Relaxed structures from a DFT study of Sn on Si's site at the Si core of the basal 30° Shockley partial in SiC (P63mc)

They can include metastable forms and reference structures, such as a clean host or a free molecule. Learned potentials proposed many of the starting structures, and made any amorphous part.

The defect in the perfect supercell (C448Si447Sn, charge +2), relaxed in r2SCAN:
896
Lattice="18.6574 -20.1532 -1.5388 18.6574 20.1532 1.5388 0 0 12.3107" pbc="T T T"
Si 17.765 -17.619 0.001
C 17.767 -15.729 0
Si 15.99 -15.111 -0.001
Si 21.325 -15.108 -0.001
C 15.991 -13.224 0
C 21.324 -13.222 0
Si 14.214 -12.594 -0.001
Si 19.546 -12.592 -0.001
Si 24.877 -12.594 -0.001
C 14.215 -10.701 0
C 19.546 -10.699 0
C 24.876 -10.701 0
Si 10.663 -10.079 0.001
Si 15.992 -10.076 0.001
Si 21.323 -10.075 0.001
Si 26.653 -10.078 0.001
C 10.664 -8.191 0
C 15.993 -8.188 0
C 21.323 -8.188 0
C 26.652 -8.19 0
Si 7.114 -7.563 0
Si 12.441 -7.558 0.001
Si 17.77 -7.557 0.001
Si 23.099 -7.557 0.001
Si 28.429 -7.559 0.001
C 7.119 -5.669 -0.002
C 12.442 -5.664 0
C 17.77 -5.663 0
C 23.099 -5.663 0
C 28.427 -5.665 0
Si 5.344 -5.047 -0.003
Si 10.666 -5.04 -0.001
Si 15.993 -5.039 -0.001
Si 21.322 -5.039 -0.001
Si 26.651 -5.04 -0.001
Si 31.979 -5.041 -0.001
C 5.37 -3.156 -0.014
C 10.668 -3.152 0
C 15.994 -3.151 0
C 21.322 -3.151 0
C 26.65 -3.152 0
C 31.977 -3.152 -0.001
Si 3.604 -2.526 -0.014
Si 8.893 -2.521 -0.002
Si 14.218 -2.52 -0.001
Si 19.546 -2.519 0
Si 24.874 -2.52 0
Si 30.201 -2.52 0
C 3.557 -0.626 0.003
C 8.888 -0.626 0
C 14.217 -0.626 0
C 19.546 -0.626 0
C 24.875 -0.626 0
C 30.204 -0.626 0
C 35.538 -0.626 -0.002
Si 5.337 0.001 0.001
Si 10.665 -0.002 0.001
Si 15.994 -0.002 0.001
Si 21.323 -0.001 0.001
Si 26.652 -0.001 0.001
Si 31.982 -0.001 0.001
C 18.56 16.932 1.378
Si 20.436 -17.619 1.542
C 15.103 -15.738 1.539
C 20.435 -15.729 1.54
Si 18.655 -15.108 1.54
C 13.326 -13.227 1.539
C 18.657 -13.222 1.54
C 23.989 -13.224 1.54
Si 16.879 -12.592 1.538
Si 22.212 -12.592 1.539
C 11.551 -10.703 1.539
C 16.881 -10.699 1.539
C 22.211 -10.699 1.539
Si 13.328 -10.077 1.54
Si 18.658 -10.075 1.54
Si 23.988 -10.076 1.54
C 8 -8.193 1.539
C 13.328 -8.189 1.539
C 18.658 -8.188 1.539
C 23.987 -8.189 1.539
C 29.317 -8.191 1.539
Si 9.777 -7.56 1.54
Si 15.105 -7.557 1.54
Si 20.435 -7.557 1.54
Si 25.764 -7.558 1.54
C 9.78 -5.666 1.539
C 15.106 -5.664 1.539
C 20.434 -5.663 1.539
C 25.763 -5.664 1.539
C 31.092 -5.666 1.539
Si 8.004 -5.043 1.538
Si 13.329 -5.04 1.538
Si 18.657 -5.039 1.538
Si 23.986 -5.039 1.538
Si 29.315 -5.04 1.538
C 8.01 -3.154 1.539
C 13.331 -3.152 1.539
C 18.658 -3.151 1.539
C 23.986 -3.151 1.539
C 29.314 -3.152 1.539
Si 6.236 -2.522 1.538
Si 11.554 -2.52 1.538
Si 16.882 -2.52 1.538
Si 22.21 -2.519 1.538
Si 27.538 -2.52 1.538
Si 32.867 -2.52 1.538
C 6.225 -0.626 1.539
C 11.552 -0.626 1.539
C 16.881 -0.626 1.539
C 22.211 -0.626 1.539
C 27.54 -0.626 1.539
C 32.87 -0.626 1.539
C 0.889 -0.424 1.539
Si 2.687 0.048 1.54
Si 8.001 -0.001 1.54
Si 13.329 -0.002 1.54
Si 18.658 -0.001 1.54
Si 23.988 -0.001 1.54
Si 29.317 -0.001 1.54
Si 34.649 -0.002 1.54
C 2.682 1.924 1.539
C 7.999 1.887 1.539
C 13.328 1.886 1.539
C 18.658 1.886 1.539
C 23.988 1.886 1.539
C 29.318 1.887 1.539
C 34.65 1.888 1.539
Si 4.454 2.537 1.54
Si 9.775 2.519 1.54
Si 15.105 2.517 1.54
Si 20.435 2.518 1.54
Si 25.765 2.518 1.54
Si 31.095 2.519 1.54
C 4.449 4.426 1.539
C 9.774 4.412 1.539
C 15.104 4.411 1.539
C 20.434 4.411 1.539
C 25.765 4.412 1.539
C 31.095 4.413 1.539
Si 7.997 5.038 1.538
Si 13.326 5.035 1.538
Si 18.657 5.035 1.538
Si 23.988 5.036 1.538
Si 29.318 5.037 1.538
C 7.996 6.926 1.539
C 13.326 6.923 1.539
C 18.657 6.923 1.539
C 23.989 6.923 1.539
C 29.319 6.925 1.539
Si 11.549 7.555 1.538
Si 16.88 7.553 1.538
Si 22.211 7.554 1.538
Si 27.542 7.555 1.538
C 11.548 9.449 1.539
C 16.88 9.447 1.539
C 22.213 9.448 1.539
C 27.543 9.449 1.539
Si 13.325 10.073 1.54
Si 18.658 10.071 1.54
Si 23.991 10.069 1.538
C 13.324 11.961 1.539
C 18.656 11.959 1.537
C 23.994 11.954 1.535
Si 15.101 12.591 1.539
Si 20.435 12.59 1.539
C 15.1 14.486 1.538
C 20.434 14.487 1.539
Si 18.637 15.078 1.508
Si 16.842 17.626 1.505
Si 18.647 -20.105 1.557
C 18.649 -18.23 1.553
Si 17.763 -17.616 3.087
C 17.765 -15.727 3.082
Si 15.988 -15.11 3.078
Si 21.323 -15.11 3.078
C 15.991 -13.223 3.078
C 21.323 -13.223 3.079
Si 14.214 -12.594 3.077
Si 19.546 -12.592 3.078
Si 24.877 -12.594 3.078
C 14.215 -10.701 3.078
C 19.546 -10.699 3.078
C 24.876 -10.701 3.078
Si 10.663 -10.079 3.079
Si 15.993 -10.076 3.079
Si 21.323 -10.075 3.079
Si 26.653 -10.078 3.079
C 10.664 -8.191 3.078
C 15.993 -8.188 3.078
C 21.323 -8.188 3.078
C 26.652 -8.19 3.078
Si 7.114 -7.563 3.08
Si 12.441 -7.558 3.079
Si 17.77 -7.557 3.079
Si 23.099 -7.557 3.079
Si 28.429 -7.559 3.078
C 7.119 -5.669 3.08
C 12.442 -5.665 3.078
C 17.77 -5.663 3.078
C 23.099 -5.663 3.077
C 28.427 -5.665 3.077
Si 5.345 -5.047 3.079
Si 10.666 -5.041 3.077
Si 15.993 -5.039 3.077
Si 21.322 -5.039 3.077
Si 26.651 -5.04 3.076
Si 31.979 -5.041 3.077
C 5.37 -3.156 3.092
C 10.669 -3.152 3.079
C 15.994 -3.151 3.078
C 21.322 -3.151 3.078
C 26.65 -3.152 3.078
C 31.977 -3.152 3.078
Si 3.605 -2.527 3.09
Si 8.893 -2.521 3.079
Si 14.218 -2.52 3.077
Si 19.546 -2.519 3.077
Si 24.874 -2.52 3.077
Si 30.201 -2.52 3.077
C 3.557 -0.626 3.075
C 8.888 -0.626 3.079
C 14.217 -0.626 3.078
C 19.546 -0.626 3.078
C 24.875 -0.626 3.078
C 30.204 -0.626 3.078
C 35.538 -0.626 3.081
Si 5.337 0.001 3.079
Si 10.665 -0.002 3.079
Si 15.994 -0.002 3.079
Si 21.323 -0.001 3.079
Si 26.652 -0.001 3.079
Si 31.982 -0.001 3.079
C 5.334 1.89 3.078
C 10.663 1.886 3.078
C 15.993 1.886 3.078
C 21.323 1.886 3.078
C 26.653 1.886 3.078
C 31.983 1.887 3.078
Si 7.111 2.52 3.079
Si 12.44 2.518 3.079
Si 17.77 2.517 3.079
Si 23.1 2.518 3.078
Si 28.43 2.518 3.078
Si 33.76 2.52 3.079
C 7.109 4.414 3.078
C 12.438 4.411 3.078
C 17.769 4.411 3.078
C 23.1 4.411 3.078
C 28.43 4.412 3.078
Si 5.333 5.043 3.078
Si 10.662 5.037 3.077
Si 15.992 5.035 3.077
Si 21.323 5.035 3.077
Si 26.653 5.036 3.077
Si 31.983 5.038 3.077
C 10.661 6.924 3.078
C 15.992 6.923 3.078
C 21.323 6.923 3.078
C 26.654 6.924 3.078
Si 8.884 7.557 3.077
Si 14.214 7.554 3.077
Si 19.546 7.554 3.077
Si 24.877 7.554 3.077
Si 30.207 7.557 3.077
C 14.214 9.448 3.078
C 19.546 9.448 3.078
C 24.878 9.447 3.078
C 8.883 9.451 3.078
Si 10.661 10.074 3.079
Si 15.991 10.072 3.079
Si 21.324 10.072 3.079
Si 26.656 10.072 3.079
C 15.99 11.96 3.078
C 21.326 11.96 3.078
Si 12.436 12.593 3.078
Si 17.767 12.589 3.079
Si 23.113 12.578 3.079
C 17.767 14.486 3.077
C 23.128 14.46 3.077
Si 15.988 15.111 3.076
Si 21.36 15.078 3.077
C 21.516 16.932 3.078
C 15.99 17.002 3.078
Sn 19.547 17.636 3.077
Si 18.655 -20.152 4.619
C 18.655 -18.262 4.617
Si 20.434 -17.632 4.617
C 15.101 -15.738 4.617
C 20.433 -15.738 4.616
Si 18.656 -15.109 4.618
C 13.326 -13.227 4.617
C 18.658 -13.223 4.618
C 23.988 -13.227 4.617
Si 16.88 -12.593 4.616
Si 22.212 -12.594 4.616
C 11.551 -10.703 4.617
C 16.881 -10.7 4.617
C 22.211 -10.7 4.617
Si 13.328 -10.077 4.618
Si 18.658 -10.075 4.618
Si 23.988 -10.076 4.618
C 8 -8.192 4.618
C 13.328 -8.189 4.617
C 18.658 -8.188 4.617
C 23.987 -8.189 4.617
C 29.316 -8.191 4.616
Si 9.777 -7.56 4.618
Si 15.105 -7.557 4.617
Si 20.435 -7.557 4.617
Si 25.764 -7.558 4.617
C 9.779 -5.666 4.618
C 15.106 -5.664 4.617
C 20.434 -5.663 4.616
C 25.763 -5.664 4.616
C 31.091 -5.666 4.616
Si 8.004 -5.041 4.618
Si 13.329 -5.04 4.616
Si 18.658 -5.039 4.615
Si 23.986 -5.039 4.615
Si 29.314 -5.04 4.615
C 8.012 -3.153 4.622
C 13.331 -3.152 4.617
C 18.658 -3.151 4.617
C 23.986 -3.151 4.616
C 29.313 -3.152 4.616
Si 6.24 -2.521 4.624
Si 11.555 -2.52 4.617
Si 16.882 -2.52 4.616
Si 22.21 -2.519 4.616
Si 27.537 -2.52 4.615
Si 32.852 -2.521 4.625
C 0.885 -0.626 4.615
C 6.224 -0.625 4.618
C 11.553 -0.626 4.617
C 16.882 -0.626 4.617
C 22.21 -0.626 4.617
C 27.539 -0.626 4.617
C 32.868 -0.626 4.618
Si 2.666 -0.002 4.616
Si 8.001 -0.001 4.618
Si 13.329 -0.002 4.618
Si 18.659 -0.001 4.618
Si 23.987 -0.001 4.617
Si 29.316 -0.001 4.617
Si 34.646 0.001 4.62
C 2.665 1.888 4.615
C 7.999 1.887 4.617
C 13.328 1.886 4.617
C 18.658 1.886 4.617
C 23.988 1.886 4.616
C 29.317 1.887 4.616
C 34.647 1.89 4.618
Si 4.444 2.52 4.617
Si 9.775 2.519 4.618
Si 15.105 2.517 4.617
Si 20.435 2.518 4.617
Si 25.765 2.518 4.617
Si 31.094 2.519 4.617
C 4.442 4.415 4.616
C 9.774 4.412 4.617
C 15.104 4.411 4.616
C 20.434 4.411 4.616
C 25.765 4.412 4.616
C 31.095 4.413 4.616
Si 7.997 5.038 4.616
Si 13.326 5.035 4.616
Si 18.657 5.035 4.616
Si 23.988 5.036 4.616
Si 29.318 5.037 4.616
C 7.996 6.926 4.617
C 13.326 6.923 4.617
C 18.657 6.923 4.617
C 23.989 6.923 4.617
C 29.319 6.925 4.617
Si 11.549 7.555 4.616
Si 16.88 7.553 4.616
Si 22.211 7.554 4.616
Si 27.542 7.555 4.616
C 11.548 9.449 4.617
C 16.88 9.447 4.617
C 22.213 9.448 4.617
C 27.543 9.449 4.617
Si 13.326 10.073 4.618
Si 18.658 10.071 4.618
Si 23.991 10.069 4.62
C 13.324 11.961 4.617
C 18.656 11.959 4.619
C 23.994 11.954 4.62
Si 15.101 12.591 4.618
Si 20.435 12.59 4.618
C 15.1 14.486 4.617
C 20.434 14.487 4.616
Si 18.637 15.077 4.645
Si 16.842 17.626 4.649
C 18.56 16.931 4.779
Si 17.767 -17.631 6.156
C 17.768 -15.737 6.155
Si 15.99 -15.113 6.154
Si 21.322 -15.114 6.154
C 15.992 -13.226 6.156
C 21.323 -13.226 6.155
Si 14.215 -12.595 6.155
Si 19.547 -12.592 6.155
Si 24.876 -12.596 6.155
C 14.216 -10.701 6.156
C 19.547 -10.699 6.156
C 24.876 -10.702 6.156
Si 10.663 -10.079 6.157
Si 15.993 -10.076 6.157
Si 21.324 -10.075 6.156
Si 26.653 -10.078 6.156
C 10.664 -8.191 6.156
C 15.993 -8.188 6.155
C 21.323 -8.188 6.155
C 26.651 -8.19 6.155
Si 7.11 -7.56 6.156
Si 12.441 -7.558 6.157
Si 17.77 -7.557 6.156
Si 23.099 -7.557 6.156
Si 28.428 -7.559 6.156
C 7.111 -5.665 6.155
C 12.442 -5.664 6.156
C 17.77 -5.663 6.155
C 23.099 -5.663 6.155
C 28.426 -5.665 6.154
Si 5.333 -5.041 6.155
Si 10.666 -5.04 6.155
Si 15.994 -5.039 6.154
Si 21.322 -5.039 6.154
Si 26.65 -5.04 6.154
Si 31.974 -5.042 6.156
C 5.336 -3.152 6.156
C 10.669 -3.152 6.157
C 15.995 -3.151 6.156
C 21.322 -3.151 6.155
C 26.649 -3.152 6.155
C 31.967 -3.154 6.16
Si 3.557 -2.52 6.155
Si 8.894 -2.52 6.158
Si 14.218 -2.52 6.155
Si 19.546 -2.519 6.155
Si 24.873 -2.52 6.154
Si 30.195 -2.52 6.157
C 3.555 -0.625 6.155
C 8.889 -0.626 6.157
C 14.217 -0.626 6.156
C 19.546 -0.626 6.156
C 24.875 -0.626 6.155
C 30.202 -0.626 6.156
C 35.535 -0.627 6.157
Si 5.333 -0.001 6.157
Si 10.665 -0.001 6.157
Si 15.994 -0.002 6.157
Si 21.323 -0.001 6.156
Si 26.651 -0.001 6.156
Si 31.98 0 6.157
C 5.331 1.888 6.155
C 10.663 1.887 6.156
C 15.993 1.886 6.155
C 21.323 1.886 6.155
C 26.652 1.887 6.155
C 31.981 1.888 6.156
Si 7.109 2.519 6.156
Si 12.44 2.518 6.156
Si 17.77 2.517 6.156
Si 23.1 2.518 6.156
Si 28.429 2.518 6.156
Si 33.758 2.52 6.157
C 7.108 4.413 6.155
C 12.439 4.412 6.155
C 17.769 4.411 6.155
C 23.1 4.411 6.155
C 28.43 4.412 6.155
Si 5.331 5.038 6.155
Si 10.661 5.036 6.155
Si 15.992 5.035 6.154
Si 21.323 5.035 6.154
Si 26.653 5.036 6.154
Si 31.982 5.038 6.155
C 10.661 6.924 6.156
C 15.992 6.922 6.155
C 21.323 6.923 6.156
C 26.654 6.924 6.156
Si 8.884 7.557 6.155
Si 14.214 7.553 6.155
Si 19.546 7.553 6.155
Si 24.877 7.554 6.155
Si 30.207 7.557 6.155
C 14.212 9.446 6.156
C 19.547 9.447 6.156
C 24.879 9.447 6.157
C 8.883 9.45 6.156
Si 10.66 10.074 6.157
Si 15.989 10.068 6.157
Si 21.324 10.072 6.157
Si 26.656 10.073 6.157
C 15.985 11.953 6.157
C 21.324 11.96 6.156
Si 12.435 12.593 6.156
Si 17.762 12.577 6.165
Si 23.102 12.592 6.156
C 17.753 14.458 6.176
C 23.103 14.487 6.154
Si 15.98 15.105 6.162
Si 21.323 15.112 6.154
C 15.958 16.996 6.176
C 21.323 17.003 6.153
Si 19.532 17.626 6.197
Si 18.654 -20.152 7.694
C 18.655 -18.262 7.693
Si 20.434 -17.632 7.695
C 15.101 -15.738 7.693
C 20.433 -15.737 7.694
Si 18.656 -15.109 7.691
C 13.326 -13.227 7.694
C 18.658 -13.223 7.693
C 23.988 -13.227 7.694
Si 16.88 -12.593 7.693
Si 22.212 -12.594 7.693
C 11.551 -10.703 7.695
C 16.881 -10.7 7.694
C 22.211 -10.7 7.694
Si 13.328 -10.077 7.695
Si 18.658 -10.075 7.695
Si 23.988 -10.076 7.695
C 7.998 -8.191 7.694
C 13.329 -8.19 7.694
C 18.658 -8.188 7.694
C 23.987 -8.189 7.694
C 29.315 -8.192 7.694
Si 9.776 -7.559 7.695
Si 15.106 -7.557 7.695
Si 20.435 -7.557 7.695
Si 25.764 -7.558 7.695
C 9.776 -5.665 7.694
C 15.106 -5.664 7.694
C 20.434 -5.663 7.694
C 25.763 -5.664 7.694
C 31.087 -5.668 7.694
Si 7.999 -5.04 7.693
Si 13.33 -5.039 7.693
Si 18.658 -5.039 7.693
Si 23.986 -5.039 7.693
Si 29.311 -5.041 7.693
C 8.001 -3.152 7.694
C 13.332 -3.152 7.695
C 18.659 -3.151 7.694
C 23.986 -3.151 7.694
C 29.307 -3.153 7.694
Si 6.223 -2.52 7.694
Si 11.557 -2.52 7.694
Si 16.882 -2.52 7.694
Si 22.21 -2.519 7.694
Si 27.534 -2.52 7.693
Si 32.86 -2.522 7.693
C 0.888 -0.625 7.694
C 6.222 -0.626 7.695
C 11.553 -0.626 7.695
C 16.882 -0.626 7.695
C 22.21 -0.626 7.694
C 27.538 -0.626 7.694
C 32.868 -0.627 7.694
Si 2.666 -0.001 7.695
Si 7.999 -0.001 7.695
Si 13.33 -0.001 7.695
Si 18.659 -0.002 7.695
Si 23.987 -0.001 7.695
Si 29.315 -0.001 7.695
Si 34.645 -0.001 7.695
C 2.665 1.888 7.694
C 7.997 1.887 7.694
C 13.328 1.886 7.694
C 18.658 1.886 7.694
C 23.988 1.886 7.694
C 29.316 1.887 7.694
C 34.647 1.888 7.694
Si 4.443 2.519 7.695
Si 9.775 2.518 7.695
Si 15.105 2.517 7.695
Si 20.435 2.517 7.695
Si 25.765 2.518 7.695
Si 31.093 2.519 7.695
C 4.442 4.414 7.694
C 9.773 4.412 7.694
C 15.104 4.411 7.694
C 20.434 4.411 7.694
C 25.765 4.412 7.694
C 31.094 4.413 7.694
Si 7.996 5.037 7.693
Si 13.326 5.035 7.693
Si 18.657 5.034 7.693
Si 23.988 5.035 7.693
Si 29.317 5.037 7.693
C 7.996 6.925 7.694
C 13.326 6.923 7.695
C 18.657 6.922 7.694
C 23.989 6.923 7.695
C 29.319 6.925 7.694
Si 11.549 7.555 7.694
Si 16.88 7.553 7.694
Si 22.212 7.554 7.694
Si 27.542 7.556 7.694
C 11.548 9.449 7.695
C 16.88 9.445 7.695
C 22.212 9.448 7.695
C 27.544 9.449 7.695
Si 13.325 10.072 7.695
Si 18.659 10.067 7.697
Si 23.99 10.073 7.696
C 13.322 11.959 7.695
C 18.658 11.952 7.698
C 23.99 11.962 7.695
Si 15.098 12.588 7.696
Si 20.434 12.591 7.695
C 15.092 14.482 7.697
C 20.432 14.486 7.694
Si 18.651 15.105 7.699
C 18.649 16.996 7.72
Si 16.87 17.63 7.7
Si 17.763 -17.616 9.225
C 17.765 -15.727 9.228
Si 15.989 -15.11 9.231
Si 21.323 -15.11 9.231
C 15.991 -13.223 9.233
C 21.323 -13.223 9.232
Si 14.214 -12.594 9.232
Si 19.546 -12.592 9.232
Si 24.877 -12.594 9.232
C 14.215 -10.701 9.233
C 19.546 -10.699 9.233
C 24.876 -10.701 9.233
Si 10.663 -10.079 9.234
Si 15.993 -10.076 9.234
Si 21.323 -10.075 9.234
Si 26.653 -10.078 9.234
C 10.664 -8.191 9.232
C 15.993 -8.188 9.233
C 21.323 -8.188 9.233
C 26.651 -8.19 9.233
Si 7.11 -7.56 9.234
Si 12.441 -7.558 9.234
Si 17.77 -7.557 9.234
Si 23.1 -7.557 9.234
Si 28.428 -7.559 9.234
C 7.111 -5.665 9.233
C 12.442 -5.664 9.232
C 17.77 -5.663 9.233
C 23.099 -5.663 9.233
C 28.426 -5.665 9.233
Si 5.333 -5.041 9.232
Si 10.666 -5.04 9.231
Si 15.994 -5.039 9.232
Si 21.322 -5.039 9.232
Si 26.65 -5.04 9.232
Si 31.974 -5.042 9.23
C 5.336 -3.152 9.233
C 10.669 -3.152 9.232
C 15.995 -3.151 9.233
C 21.322 -3.151 9.233
C 26.649 -3.152 9.234
C 31.967 -3.154 9.228
Si 3.557 -2.52 9.232
Si 8.894 -2.52 9.23
Si 14.219 -2.52 9.233
Si 19.546 -2.519 9.232
Si 24.873 -2.52 9.233
Si 30.195 -2.52 9.23
C 3.555 -0.625 9.234
C 8.889 -0.626 9.233
C 14.217 -0.626 9.233
C 19.546 -0.626 9.233
C 24.875 -0.626 9.233
C 30.202 -0.626 9.233
C 35.535 -0.627 9.232
Si 5.333 -0.001 9.234
Si 10.665 -0.001 9.234
Si 15.994 -0.002 9.234
Si 21.323 -0.002 9.234
Si 26.651 -0.001 9.234
Si 31.98 0 9.233
C 5.331 1.888 9.233
C 10.663 1.886 9.233
C 15.993 1.886 9.233
C 21.323 1.886 9.233
C 26.652 1.886 9.233
C 31.981 1.888 9.232
Si 7.109 2.519 9.234
Si 12.44 2.518 9.234
Si 17.77 2.517 9.234
Si 23.1 2.517 9.234
Si 28.429 2.518 9.234
Si 33.758 2.52 9.233
C 7.108 4.413 9.233
C 12.438 4.411 9.233
C 17.769 4.411 9.233
C 23.1 4.411 9.233
C 28.43 4.412 9.233
Si 5.331 5.038 9.232
Si 10.661 5.036 9.232
Si 15.992 5.035 9.232
Si 21.323 5.035 9.232
Si 26.652 5.036 9.232
Si 31.982 5.038 9.232
C 10.661 6.924 9.233
C 15.991 6.922 9.233
C 21.324 6.922 9.233
C 26.654 6.924 9.233
Si 8.884 7.557 9.232
Si 14.214 7.554 9.232
Si 19.547 7.552 9.232
Si 24.877 7.555 9.232
Si 30.207 7.557 9.232
C 14.213 9.447 9.233
C 19.548 9.444 9.233
C 24.878 9.449 9.233
C 8.883 9.45 9.233
Si 10.66 10.074 9.234
Si 15.991 10.069 9.234
Si 21.324 10.072 9.234
Si 26.655 10.074 9.234
C 15.989 11.957 9.233
C 21.323 11.961 9.233
Si 12.434 12.592 9.234
Si 17.766 12.586 9.234
Si 23.101 12.593 9.234
C 17.762 14.479 9.233
C 23.1 14.488 9.233
Si 15.984 15.107 9.232
Si 21.322 15.112 9.232
C 15.979 16.997 9.233
C 21.324 17.001 9.233
Si 19.542 17.631 9.233
C 18.649 16.996 10.747
Si 18.647 -20.105 10.756
C 18.648 -18.23 10.758
Si 20.436 -17.619 10.77
C 15.103 -15.738 10.771
C 20.435 -15.729 10.771
Si 18.655 -15.108 10.769
C 13.327 -13.227 10.772
C 18.657 -13.222 10.772
C 23.989 -13.224 10.771
Si 16.879 -12.592 10.771
Si 22.212 -12.592 10.771
C 11.551 -10.703 10.772
C 16.881 -10.699 10.772
C 22.211 -10.699 10.772
Si 13.328 -10.077 10.773
Si 18.658 -10.075 10.773
Si 23.988 -10.076 10.773
C 8 -8.192 10.77
C 13.328 -8.189 10.772
C 18.658 -8.188 10.772
C 23.987 -8.189 10.772
C 29.316 -8.191 10.772
Si 9.777 -7.56 10.772
Si 15.105 -7.557 10.773
Si 20.435 -7.557 10.773
Si 25.764 -7.558 10.773
C 9.779 -5.666 10.771
C 15.106 -5.664 10.772
C 20.434 -5.663 10.772
C 25.763 -5.664 10.772
C 31.091 -5.666 10.772
Si 8.004 -5.041 10.769
Si 13.329 -5.04 10.771
Si 18.658 -5.039 10.771
Si 23.986 -5.039 10.771
Si 29.314 -5.04 10.771
C 8.012 -3.153 10.767
C 13.331 -3.152 10.772
C 18.658 -3.151 10.772
C 23.986 -3.151 10.772
C 29.313 -3.152 10.772
Si 6.24 -2.521 10.763
Si 11.555 -2.52 10.771
Si 16.882 -2.52 10.771
Si 22.21 -2.519 10.771
Si 27.537 -2.52 10.771
Si 32.852 -2.522 10.761
C 0.885 -0.626 10.774
C 6.224 -0.625 10.771
C 11.553 -0.626 10.772
C 16.882 -0.626 10.772
C 22.21 -0.626 10.772
C 27.539 -0.626 10.772
C 32.868 -0.626 10.771
Si 2.666 -0.002 10.774
Si 8.001 0 10.772
Si 13.329 -0.002 10.773
Si 18.659 -0.002 10.773
Si 23.987 -0.001 10.773
Si 29.316 -0.001 10.773
Si 34.646 0.001 10.77
C 2.665 1.889 10.773
C 7.999 1.887 10.771
C 13.328 1.886 10.772
C 18.658 1.886 10.772
C 23.988 1.886 10.772
C 29.317 1.887 10.772
C 34.647 1.89 10.77
Si 4.444 2.52 10.773
Si 9.775 2.519 10.772
Si 15.105 2.517 10.773
Si 20.435 2.517 10.773
Si 25.765 2.518 10.773
Si 31.094 2.519 10.773
C 4.442 4.415 10.772
C 9.774 4.412 10.772
C 15.104 4.411 10.772
C 20.434 4.411 10.772
C 25.765 4.412 10.772
C 31.095 4.413 10.772
Si 7.997 5.038 10.771
Si 13.326 5.035 10.771
Si 18.657 5.034 10.771
Si 23.988 5.035 10.771
Si 29.318 5.037 10.771
C 7.996 6.926 10.772
C 13.326 6.923 10.772
C 18.657 6.922 10.772
C 23.989 6.923 10.772
C 29.319 6.925 10.772
Si 11.549 7.555 10.771
Si 16.88 7.553 10.771
Si 22.212 7.554 10.771
Si 27.542 7.556 10.771
C 11.548 9.449 10.772
C 16.88 9.445 10.772
C 22.213 9.448 10.772
C 27.544 9.449 10.772
Si 13.325 10.072 10.773
Si 18.659 10.067 10.771
Si 23.99 10.073 10.773
C 13.322 11.959 10.771
C 18.658 11.952 10.769
C 23.99 11.962 10.772
Si 15.098 12.588 10.771
Si 20.434 12.591 10.773
C 15.092 14.482 10.768
C 20.432 14.486 10.772
Si 18.651 15.105 10.765
Si 16.87 17.63 10.764
C 5.334 1.89 12.311
C 10.663 1.886 12.311
C 15.993 1.886 12.311
C 21.323 1.886 12.311
C 26.653 1.886 12.311
C 31.983 1.887 12.311
Si 7.111 2.52 12.311
Si 12.44 2.518 12.311
Si 17.77 2.517 12.312
Si 23.1 2.518 12.311
Si 28.43 2.518 12.312
Si 33.76 2.52 12.311
C 7.109 4.414 12.31
C 12.438 4.411 12.311
C 17.769 4.411 12.311
C 23.1 4.411 12.31
C 28.43 4.412 12.311
Si 5.333 5.043 12.308
Si 10.662 5.036 12.31
Si 15.992 5.035 12.31
Si 21.323 5.035 12.31
Si 26.653 5.036 12.31
Si 31.983 5.038 12.31
C 10.661 6.924 12.311
C 15.991 6.922 12.311
C 21.323 6.923 12.311
C 26.654 6.924 12.311
Si 8.884 7.557 12.31
Si 14.214 7.553 12.31
Si 19.546 7.553 12.31
Si 24.877 7.554 12.309
Si 30.207 7.557 12.31
C 14.212 9.446 12.311
C 19.547 9.447 12.311
C 24.879 9.447 12.309
C 8.883 9.451 12.311
Si 10.66 10.074 12.312
Si 15.989 10.068 12.311
Si 21.324 10.072 12.312
Si 26.656 10.073 12.311
C 15.985 11.953 12.309
C 21.324 11.96 12.31
Si 12.436 12.593 12.312
Si 17.762 12.577 12.303
Si 23.102 12.592 12.312
C 17.753 14.458 12.29
C 23.102 14.487 12.311
Si 15.98 15.105 12.302
Si 21.323 15.112 12.31
C 15.957 16.996 12.29
C 21.323 17.003 12.314
Si 19.532 17.627 12.268
